Relaxed structures from a DFT study of interstitial Fe in SiGe (F-43m)

They can include metastable forms and reference structures, such as a clean host or a free molecule. Learned potentials proposed many of the starting structures, and made any amorphous part.

A periodic cell (FeGe108Si108, net moment 2 μB), relaxed in HSE06:
217
Lattice="-0.0001 0 -16.6403 16.6402 0 0.0001 0 -16.6402 0" pbc="T T T"
Ge 8.316 -13.871 -16.636
Ge 13.872 -13.873 -16.635
Ge 11.093 -11.093 -16.611
Ge 8.314 -8.314 -16.635
Ge 13.871 -8.316 -16.637
Si 1.386 -15.253 -15.254
Si 6.93 -15.256 -15.251
Si 12.476 -15.255 -15.252
Si 4.158 -12.481 -15.253
Si 9.7 -12.487 -15.252
Si 15.255 -12.476 -15.252
Si 1.389 -9.706 -15.253
Si 6.932 -9.711 -15.252
Si 12.487 -9.7 -15.252
Si 4.161 -6.933 -15.254
Si 9.711 -6.932 -15.252
Si 15.256 -6.93 -15.251
Si 1.387 -4.159 -15.253
Si 6.933 -4.161 -15.254
Si 12.481 -4.158 -15.253
Si 4.159 -1.387 -15.253
Si 9.706 -1.389 -15.253
Si 15.253 -1.386 -15.254
Ge 0 -13.866 -13.867
Ge 5.545 -13.867 -13.866
Ge 11.091 -13.867 -13.865
Ge 2.773 -11.093 -13.866
Ge 8.319 -11.096 -13.865
Ge 13.867 -11.091 -13.865
Ge 0.001 -8.32 -13.866
Ge 5.547 -8.32 -13.867
Ge 11.096 -8.319 -13.865
Ge 2.774 -5.547 -13.867
Ge 8.32 -5.547 -13.867
Ge 13.866 -5.545 -13.866
Ge 0 -2.773 -13.867
Ge 5.547 -2.774 -13.867
Ge 11.093 -2.773 -13.866
Ge 2.773 0 -13.867
Ge 8.32 -0.001 -13.866
Ge 13.866 0 -13.867
Si 4.159 -15.254 -12.48
Si 9.706 -15.254 -12.478
Si 15.253 -15.253 -12.481
Si 1.387 -12.48 -12.48
Si 6.932 -12.481 -12.478
Si 12.479 -12.479 -12.481
Si 4.16 -9.707 -12.48
Si 9.707 -9.707 -12.481
Si 15.254 -9.706 -12.478
Si 1.387 -6.933 -12.48
Si 6.933 -6.933 -12.481
Si 12.481 -6.932 -12.478
Si 4.16 -4.16 -12.48
Si 9.707 -4.16 -12.48
Si 15.254 -4.159 -12.48
Si 1.386 -1.387 -12.48
Si 6.933 -1.387 -12.48
Si 12.48 -1.387 -12.48
Ge 2.773 -13.867 -11.094
Ge 8.32 -13.867 -11.092
Ge 13.867 -13.867 -11.095
Ge 0.001 -11.093 -11.094
Ge 5.545 -11.093 -11.094
Ge 11.093 -11.093 -11.094
Ge 2.773 -8.32 -11.094
Ge 8.32 -8.32 -11.095
Ge 13.867 -8.32 -11.092
Ge 0 -5.547 -11.093
Ge 5.547 -5.547 -11.094
Ge 11.093 -5.545 -11.094
Ge 2.773 -2.773 -11.094
Ge 8.32 -2.773 -11.094
Ge 13.867 -2.773 -11.094
Ge 0 0 -11.094
Ge 5.547 0 -11.093
Ge 11.093 -0.001 -11.094
Si 1.387 -15.254 -9.708
Si 6.933 -15.253 -9.706
Si 12.481 -15.254 -9.709
Si 4.16 -12.48 -9.707
Si 9.707 -12.479 -9.706
Si 15.254 -12.481 -9.709
Si 1.387 -9.707 -9.707
Si 6.932 -9.706 -9.709
Si 12.479 -9.707 -9.706
Si 4.159 -6.933 -9.708
Si 9.706 -6.932 -9.709
Si 15.253 -6.933 -9.706
Si 1.386 -4.16 -9.707
Si 6.933 -4.159 -9.707
Si 12.48 -4.16 -9.707
Si 4.16 -1.387 -9.707
Si 9.707 -1.387 -9.707
Si 15.254 -1.387 -9.707
Ge 0.001 -13.867 -8.322
Ge 5.546 -13.866 -8.32
Ge 11.096 -13.867 -8.322
Ge 2.773 -11.093 -8.321
Ge 8.319 -11.091 -8.322
Ge 13.867 -11.096 -8.322
Ge 0 -8.32 -8.32
Ge 5.545 -8.32 -8.321
Ge 11.091 -8.319 -8.322
Ge 2.773 -5.547 -8.32
Ge 8.32 -5.545 -8.321
Ge 13.866 -5.546 -8.32
Ge 0 -2.774 -8.32
Ge 5.547 -2.773 -8.32
Ge 11.093 -2.773 -8.321
Ge 2.774 0 -8.32
Ge 8.32 0 -8.32
Ge 13.867 -0.001 -8.321
Si 4.161 -15.253 -6.934
Si 9.711 -15.255 -6.935
Si 15.256 -15.256 -6.937
Si 1.389 -12.481 -6.935
Si 6.932 -12.476 -6.935
Si 12.487 -12.487 -6.935
Si 4.158 -9.706 -6.934
Si 9.7 -9.7 -6.935
Si 15.255 -9.711 -6.935
Si 1.386 -6.933 -6.934
Si 6.93 -6.93 -6.937
Si 12.476 -6.932 -6.935
Si 4.159 -4.159 -6.934
Si 9.706 -4.158 -6.934
Si 15.253 -4.161 -6.933
Si 1.387 -1.387 -6.934
Si 6.933 -1.386 -6.933
Si 12.481 -1.389 -6.934
Ge 8.314 -13.872 -5.552
Ge 13.871 -13.871 -5.551
Ge 11.093 -11.093 -5.576
Ge 8.316 -8.316 -5.551
Ge 13.873 -8.314 -5.553
Ge 2.775 -13.867 -5.547
Ge 0.002 -11.096 -5.548
Ge 5.545 -11.091 -5.547
Ge 2.772 -8.32 -5.547
Ge 0 -5.547 -5.546
Ge 5.545 -5.545 -5.547
Ge 11.091 -5.545 -5.547
Ge 2.773 -2.773 -5.547
Ge 8.32 -2.772 -5.547
Ge 13.867 -2.775 -5.547
Ge 0.001 -0.001 -5.547
Ge 5.547 0 -5.546
Ge 11.096 -0.002 -5.547
Si 1.389 -15.254 -4.161
Si 6.932 -15.255 -4.156
Si 12.487 -15.255 -4.167
Si 4.161 -12.479 -4.16
Si 9.701 -12.487 -4.166
Si 15.255 -12.487 -4.167
Si 1.386 -9.707 -4.16
Si 6.932 -9.7 -4.167
Si 12.487 -9.701 -4.166
Si 4.158 -6.932 -4.161
Si 9.7 -6.932 -4.167
Si 15.255 -6.932 -4.156
Si 1.387 -4.16 -4.16
Si 6.932 -4.158 -4.161
Si 12.479 -4.161 -4.16
Si 4.16 -1.387 -4.16
Si 9.707 -1.386 -4.16
Si 15.254 -1.389 -4.161
Ge 0.002 -13.867 -2.776
Ge 5.545 -13.867 -2.771
Ge 11.093 -13.896 -2.774
Ge 2.773 -11.093 -2.774
Ge 8.291 -11.093 -2.773
Fe 11.094 -11.094 -2.773
Ge 13.896 -11.093 -2.774
Ge 0.002 -8.319 -2.771
Ge 5.545 -8.319 -2.776
Ge 11.094 -8.291 -2.774
Ge 2.773 -5.546 -2.774
Ge 8.319 -5.545 -2.776
Ge 13.867 -5.545 -2.771
Ge 0.001 -2.773 -2.774
Ge 5.546 -2.773 -2.773
Ge 11.093 -2.773 -2.773
Ge 2.773 -0.001 -2.773
Ge 8.319 -0.002 -2.771
Ge 13.867 -0.002 -2.776
Si 4.158 -15.254 -1.386
Si 9.7 -15.255 -1.38
Si 15.255 -15.255 -1.391
Si 1.386 -12.479 -1.388
Si 6.932 -12.487 -1.38
Si 12.487 -12.487 -1.38
Si 4.161 -9.707 -1.387
Si 9.701 -9.701 -1.38
Si 15.255 -9.7 -1.38
Si 1.389 -6.932 -1.386
Si 6.932 -6.932 -1.391
Si 12.487 -6.932 -1.38
Si 4.16 -4.16 -1.387
Si 9.707 -4.161 -1.387
Si 15.254 -4.158 -1.386
Si 1.387 -1.387 -1.387
Si 6.932 -1.389 -1.386
Si 12.479 -1.386 -1.387
Ge 2.772 -13.867 0
Ge 0.002 -11.091 0
Ge 5.545 -11.096 0.001
Ge 2.775 -8.32 0
Ge 0.001 -5.545 0
Ge 5.547 -5.547 -0.001
Ge 11.096 -5.545 0
Ge 2.773 -2.773 0
Ge 8.32 -2.775 0
Ge 13.867 -2.772 0
Ge 0 0 -0.001
Ge 5.545 -0.001 0
Ge 11.091 -0.002 0.001

A periodic cell (FeGe108Si108, charge +1, net moment 3 μB), relaxed in HSE06:
217
Lattice="-0.0001 0 -16.6403 16.6402 0 0.0001 0 -16.6402 0" pbc="T T T"
Ge 16.627 -16.635 -16.627
Ge 2.768 -13.854 -16.628
Ge 13.865 -13.865 -16.638
Ge 16.638 -11.091 -16.638
Ge 2.773 -8.323 -16.638
Ge 8.322 -8.324 -16.635
Ge 5.546 -5.546 -16.636
Ge 11.097 -5.549 -16.635
Ge 2.775 -2.774 -16.637
Ge 8.319 -2.773 -16.636
Ge 5.547 -0.002 -16.637
Ge 11.096 0 -16.638
Si 6.936 -15.253 -15.254
Si 12.48 -15.252 -15.252
Si 9.707 -12.48 -15.253
Si 15.252 -12.479 -15.252
Si 1.385 -9.707 -15.252
Si 6.933 -9.71 -15.253
Si 12.48 -9.707 -15.253
Si 4.157 -6.934 -15.252
Si 9.707 -6.934 -15.252
Si 15.253 -6.934 -15.253
Si 1.386 -4.162 -15.254
Si 6.933 -4.16 -15.252
Si 12.483 -4.16 -15.253
Si 4.16 -1.387 -15.252
Si 9.708 -1.384 -15.252
Si 1.384 -15.251 -15.25
Si 4.16 -12.473 -15.246
Si 15.246 -1.387 -15.246
Ge 13.862 -16.638 -13.862
Ge 5.547 -13.867 -13.869
Ge 11.093 -13.866 -13.866
Ge 16.638 -13.865 -13.865
Ge 2.771 -11.089 -13.862
Ge 8.321 -11.094 -13.868
Ge 13.866 -11.093 -13.866
Ge -0.001 -8.32 -13.867
Ge 5.546 -8.322 -13.869
Ge 11.094 -8.321 -13.867
Ge 2.772 -5.548 -13.866
Ge 8.321 -5.548 -13.867
Ge 13.867 -5.547 -13.868
Ge -0.001 -2.774 -13.869
Ge 5.547 -2.774 -13.867
Ge 11.095 -2.773 -13.869
Ge 2.772 0.001 -13.868
Ge 8.321 0.002 -13.866
Si 4.158 -15.251 -12.484
Si 9.707 -15.252 -12.48
Si 15.252 -15.252 -12.48
Si 1.385 -12.478 -12.48
Si 6.933 -12.48 -12.483
Si 12.48 -12.48 -12.48
Si 4.16 -9.705 -12.478
Si 9.708 -9.709 -12.482
Si 15.253 -9.707 -12.48
Si 1.385 -6.934 -12.48
Si 6.935 -6.938 -12.485
Si 12.482 -6.935 -12.482
Si 4.16 -4.161 -12.483
Si 9.711 -4.162 -12.485
Si 15.253 -4.16 -12.483
Si 1.384 -1.385 -12.484
Si 6.934 -1.387 -12.483
Si 12.478 -1.387 -12.478
Ge 5.547 -16.638 -11.101
Ge 11.093 -16.638 -11.093
Ge 2.773 -13.865 -11.096
Ge 8.322 -13.862 -11.097
Ge 13.866 -13.866 -11.093
Ge -0.001 -11.093 -11.094
Ge 5.546 -11.096 -11.096
Ge 11.094 -11.094 -11.094
Ge 2.77 -8.32 -11.093
Ge 8.321 -8.324 -11.097
Ge 13.867 -8.321 -11.094
Ge 5.546 -5.552 -11.102
Ge 11.097 -5.548 -11.097
Ge 16.635 -5.549 -11.097
Ge 2.771 -2.774 -11.101
Ge 8.325 -2.773 -11.102
Ge 13.869 -2.773 -11.095
Ge 16.638 0 -11.096
Si 12.48 -15.252 -9.707
Si 1.382 -15.249 -9.714
Si 6.925 -15.243 -9.717
Si 4.157 -12.479 -9.708
Si 9.707 -12.479 -9.707
Si 15.253 -12.48 -9.707
Si 1.385 -9.707 -9.707
Si 6.935 -9.712 -9.712
Si 12.482 -9.709 -9.708
Si 4.164 -6.936 -9.709
Si 9.716 -6.943 -9.716
Si 15.252 -6.934 -9.707
Si 1.376 -4.152 -9.717
Si 6.953 -4.179 -9.725
Si 12.485 -4.162 -9.711
Si 4.148 -1.374 -9.72
Si 9.709 -1.391 -9.709
Si 15.252 -1.384 -9.708
Ge 5.552 -2.779 -8.378
Ge 2.768 -16.635 -8.328
Ge 8.34 -16.606 -8.34
Ge 13.866 -16.639 -8.321
Ge -0.001 -13.866 -8.321
Ge 5.546 -13.863 -8.32
Ge 11.097 -13.862 -8.322
Ge 2.772 -11.093 -8.321
Ge 8.321 -11.094 -8.321
Ge 13.867 -11.094 -8.321
Ge 5.546 -8.328 -8.325
Ge 11.097 -8.324 -8.321
Ge 16.635 -8.324 -8.322
Ge 2.738 -5.567 -8.34
Ge 8.331 -5.558 -8.331
Ge 13.867 -5.548 -8.321
Ge 11.102 -2.773 -8.325
Ge 16.636 -2.773 -8.319
Si 6.953 -6.952 -6.953
Si 4.159 -4.197 -6.97
Si 9.725 -4.179 -6.953
Si 6.97 -1.386 -6.97
Si 4.152 -15.254 -6.943
Si 15.254 -15.253 -6.936
Si 9.717 -15.243 -6.925
Si 1.386 -12.48 -6.936
Si 6.933 -12.479 -6.933
Si 12.483 -12.48 -6.933
Si 4.16 -9.71 -6.934
Si 9.711 -9.711 -6.935
Si 15.253 -9.71 -6.933
Si 1.376 -6.944 -6.925
Si 12.485 -6.938 -6.935
Si 15.252 -4.16 -6.933
Si 1.387 -1.379 -6.943
Si 12.483 -1.387 -6.934
Ge 5.552 -5.604 -5.553
Ge 8.377 -2.779 -5.552
Ge 5.53 -16.627 -5.53
Ge 11.101 -16.638 -5.547
Ge 2.775 -13.864 -5.547
Ge 8.32 -13.863 -5.546
Ge 13.869 -13.867 -5.547
Ge 0 -11.096 -5.547
Ge 5.547 -11.094 -5.547
Ge 11.096 -11.096 -5.546
Ge 2.771 -8.328 -5.547
Ge 8.325 -8.328 -5.546
Ge 13.869 -8.322 -5.546
Ge 11.102 -5.552 -5.546
Ge 16.636 -5.546 -5.546
Ge 2.76 -2.757 -5.531
Fe 5.531 -2.758 -5.532
Ge 13.867 -2.774 -5.547
Ge 16.637 -0.002 -5.547
Si 6.943 -15.254 -4.152
Si 12.484 -15.251 -4.158
Si 1.365 -15.232 -4.168
Si 4.16 -12.478 -4.16
Si 9.708 -12.479 -4.157
Si 15.246 -12.473 -4.16
Si 1.384 -9.711 -4.158
Si 6.934 -9.71 -4.16
Si 12.478 -9.705 -4.16
Si 9.709 -6.936 -4.164
Si 15.252 -6.934 -4.157
Si 1.387 -4.17 -4.152
Si 6.97 -4.197 -4.159
Si 12.483 -4.161 -4.16
Si 15.252 -1.387 -4.16
Si 4.148 -6.947 -4.148
Si 9.72 -1.375 -4.148
Si 4.084 -1.31 -4.083
Ge 8.329 -16.635 -2.768
Ge 5.547 -13.864 -2.775
Ge 11.096 -13.865 -2.773
Ge 16.627 -13.854 -2.768
Ge 2.772 -11.095 -2.772
Ge 8.321 -11.093 -2.772
Ge 13.862 -11.089 -2.771
Ge 5.547 -8.328 -2.771
Ge 11.093 -8.32 -2.77
Ge 16.638 -8.323 -2.773
Ge 2.769 -5.555 -2.768
Ge 13.866 -5.548 -2.771
Ge 5.531 -2.757 -2.76
Ge 11.101 -2.774 -2.771
Ge 16.637 -2.774 -2.775
Ge 13.868 0.001 -2.772
Ge 2.708 -16.575 -2.708
Ge 8.34 -5.567 -2.739
Si 15.25 -15.251 -1.384
Si 4.168 -15.232 -1.365
Si 9.714 -15.249 -1.382
Si 1.384 -12.476 -1.384
Si 6.936 -12.48 -1.386
Si 12.48 -12.478 -1.385
Si 4.158 -9.711 -1.384
Si 9.707 -9.707 -1.385
Si 15.252 -9.707 -1.385
Si 1.382 -6.94 -1.382
Si 6.925 -6.944 -1.376
Si 12.48 -6.934 -1.385
Si 4.152 -4.17 -1.387
Si 9.717 -4.152 -1.376
Si 15.254 -4.162 -1.386
Si 1.365 -1.395 -1.365
Si 6.943 -1.379 -1.387
Si 12.484 -1.385 -1.384
Ge 8.321 -13.866 0.001
Ge 5.547 -11.096 0
Ge 11.094 -11.093 0.001
Ge 13.866 -8.32 0.001
Ge -0.001 -5.548 0.001
Ge 13.869 -2.774 0

A periodic cell (FeGe108Si108, net moment 2 μB), relaxed in HSE06:
217
Lattice="-0.0001 0 -16.6403 16.6402 0 0.0001 0 -16.6402 0" pbc="T T T"
Si 1.387 -15.253 -15.255
Si 6.934 -15.253 -15.252
Si 12.481 -15.253 -15.253
Si 4.16 -12.48 -15.254
Si 9.707 -12.48 -15.253
Si 15.254 -12.48 -15.254
Si 1.386 -9.707 -15.253
Si 6.933 -9.707 -15.254
Si 12.48 -9.707 -15.254
Si 4.159 -6.934 -15.252
Si 9.707 -6.933 -15.255
Si 15.253 -6.934 -15.253
Si 1.386 -4.161 -15.252
Si 6.933 -4.159 -15.255
Si 12.48 -4.16 -15.254
Si 4.161 -1.387 -15.255
Si 9.708 -1.386 -15.252
Si 15.253 -1.387 -15.254
Ge 0 -13.867 -13.868
Ge 5.547 -13.866 -13.867
Ge 11.093 -13.867 -13.867
Ge 2.773 -11.093 -13.867
Ge 8.32 -11.093 -13.867
Ge 13.867 -11.093 -13.867
Ge 0 -8.32 -13.867
Ge 5.547 -8.321 -13.867
Ge 11.093 -8.32 -13.868
Ge 2.773 -5.547 -13.866
Ge 8.32 -5.547 -13.869
Ge 13.867 -5.547 -13.867
Ge -0.001 -2.773 -13.867
Ge 5.547 -2.773 -13.867
Ge 11.095 -2.773 -13.867
Ge 2.773 0 -13.869
Ge 8.32 0 -13.866
Ge 13.867 0 -13.867
Si 4.159 -15.253 -12.483
Si 9.707 -15.253 -12.48
Si 15.253 -15.253 -12.481
Si 1.386 -12.48 -12.481
Si 6.933 -12.48 -12.481
Si 12.48 -12.48 -12.48
Si 4.16 -9.707 -12.481
Si 9.707 -9.707 -12.481
Si 15.254 -9.707 -12.48
Si 1.387 -6.933 -12.48
Si 6.934 -6.934 -12.483
Si 12.481 -6.934 -12.481
Si 4.161 -4.159 -12.48
Si 9.708 -4.161 -12.483
Si 15.253 -4.16 -12.481
Si 1.386 -1.386 -12.483
Si 6.933 -1.387 -12.48
Si 12.48 -1.387 -12.481
Ge 2.774 -13.866 -11.095
Ge 8.32 -13.867 -11.094
Ge 13.867 -13.867 -11.094
Ge 0 -11.093 -11.094
Ge 5.547 -11.093 -11.095
Ge 11.093 -11.094 -11.094
Ge 2.774 -8.32 -11.094
Ge 8.32 -8.321 -11.095
Ge 13.867 -8.32 -11.094
Ge 0 -5.546 -11.094
Ge 5.549 -5.547 -11.096
Ge 11.095 -5.547 -11.095
Ge 2.773 -2.771 -11.096
Ge 8.321 -2.776 -11.096
Ge 13.867 -2.773 -11.095
Ge -0.001 0 -11.095
Ge 5.544 0.001 -11.096
Ge 11.093 0 -11.094
Si 1.384 -15.25 -9.71
Si 6.929 -15.252 -9.709
Si 12.479 -15.253 -9.707
Si 4.159 -12.478 -9.708
Si 9.707 -12.481 -9.707
Si 15.253 -12.48 -9.707
Si 1.387 -9.706 -9.707
Si 6.934 -9.709 -9.708
Si 12.481 -9.707 -9.708
Si 4.164 -6.935 -9.709
Si 9.71 -6.936 -9.71
Si 15.254 -6.933 -9.707
Si 1.385 -4.156 -9.709
Si 6.941 -4.167 -9.709
Si 12.482 -4.161 -9.708
Si 4.153 -1.38 -9.709
Si 9.708 -1.391 -9.708
Si 15.252 -1.386 -9.708
Ge 2.769 -16.636 -8.324
Ge 8.326 -16.634 -8.326
Ge -0.001 -13.866 -8.32
Ge 5.544 -13.865 -8.321
Ge 11.094 -13.867 -8.32
Ge 2.773 -11.092 -8.321
Ge 8.32 -11.095 -8.321
Ge 13.867 -11.093 -8.321
Ge 0 -8.32 -8.32
Ge 5.549 -8.322 -8.321
Ge 11.095 -8.321 -8.32
Ge 2.768 -5.552 -8.326
Ge 8.324 -5.551 -8.324
Ge 13.869 -5.547 -8.321
Ge -0.002 -2.771 -8.321
Ge 5.547 -2.773 -8.35
Ge 11.095 -2.776 -8.321
Ge 13.865 0 -8.321
Si 4.153 -15.252 -6.941
Si 9.708 -15.252 -6.929
Si 15.252 -15.253 -6.934
Si 1.386 -12.478 -6.934
Si 6.933 -12.481 -6.933
Si 12.481 -12.48 -6.934
Si 4.161 -9.706 -6.933
Si 9.708 -9.709 -6.934
Si 15.253 -9.707 -6.934
Si 1.385 -6.935 -6.929
Si 6.941 -6.935 -6.941
Si 12.482 -6.934 -6.934
Si 4.154 -4.166 -6.94
Si 9.708 -4.167 -6.941
Si 15.254 -4.159 -6.933
Si 1.385 -1.38 -6.941
Si 6.94 -1.381 -6.94
Si 12.479 -1.387 -6.933
Ge 5.547 -16.611 -5.547
Ge 2.773 -13.865 -5.55
Ge 8.321 -13.865 -5.545
Ge 13.867 -13.866 -5.547
Ge -0.001 -11.093 -5.547
Ge 5.547 -11.093 -5.547
Ge 11.095 -11.093 -5.547
Ge 2.773 -8.322 -5.545
Ge 8.321 -8.322 -5.55
Ge 13.867 -8.321 -5.547
Ge 5.547 -5.576 -5.547
Ge -0.002 -5.547 -5.545
Ge 11.095 -5.547 -5.55
Ge 2.744 -2.773 -5.547
Fe 5.547 -2.773 -5.547
Ge 8.35 -2.773 -5.547
Ge 13.867 -2.773 -5.547
Ge -0.002 0.001 -5.55
Ge 11.095 0.001 -5.545
Si 1.385 -15.252 -4.165
Si 6.941 -15.252 -4.153
Si 12.482 -15.253 -4.16
Si 4.161 -12.481 -4.161
Si 9.708 -12.478 -4.16
Si 15.253 -12.48 -4.16
Si 1.386 -9.709 -4.16
Si 6.933 -9.706 -4.161
Si 12.48 -9.707 -4.16
Si 4.153 -6.935 -4.153
Si 9.708 -6.935 -4.165
Si 15.252 -6.934 -4.16
Si 1.385 -4.167 -4.153
Si 6.94 -4.166 -4.154
Si 12.479 -4.159 -4.161
Si 4.154 -1.38 -4.154
Si 9.708 -1.38 -4.153
Si 15.255 -1.387 -4.161
Ge 2.768 -16.634 -2.768
Ge 8.324 -16.636 -2.77
Ge 0 -13.867 -2.774
Ge 5.549 -13.865 -2.773
Ge 11.095 -13.866 -2.774
Ge 2.773 -11.095 -2.774
Ge 8.32 -11.092 -2.774
Ge 13.867 -11.093 -2.774
Ge -0.001 -8.321 -2.774
Ge 5.544 -8.322 -2.773
Ge 11.094 -8.32 -2.774
Ge 2.77 -5.551 -2.77
Ge 8.326 -5.552 -2.768
Ge 13.865 -5.547 -2.773
Ge -0.002 -2.776 -2.773
Ge 11.095 -2.771 -2.773
Ge 13.869 0 -2.774
Ge 5.547 -2.773 -2.744
Si 4.164 -15.252 -1.386
Si 9.71 -15.25 -1.384
Si 15.254 -15.253 -1.387
Si 1.387 -12.481 -1.387
Si 6.934 -12.478 -1.386
Si 12.481 -12.48 -1.387
Si 4.159 -9.709 -1.386
Si 9.707 -9.706 -1.387
Si 15.253 -9.707 -1.387
Si 1.384 -6.936 -1.384
Si 6.929 -6.935 -1.385
Si 12.479 -6.933 -1.387
Si 4.153 -4.167 -1.386
Si 9.709 -4.156 -1.385
Si 15.252 -4.161 -1.386
Si 1.385 -1.391 -1.386
Si 6.941 -1.38 -1.386
Si 12.482 -1.386 -1.386
Ge 2.774 -13.867 0
Ge 8.32 -13.866 0.001
Ge 13.867 -13.867 0
Ge 0 -11.094 0
Ge 5.547 -11.093 0.001
Ge 11.094 -11.093 0
Ge 2.774 -8.321 0.001
Ge 8.32 -8.32 0
Ge 13.867 -8.32 0
Ge -0.001 -5.547 0.001
Ge 5.544 -5.547 0.001
Ge 11.094 -5.546 0
Ge 2.773 -2.776 0.001
Ge 8.321 -2.771 0.001
Ge 13.867 -2.773 0.001
Ge 0 0 0
Ge 5.549 0.001 0.001
Ge 11.095 0 0.001
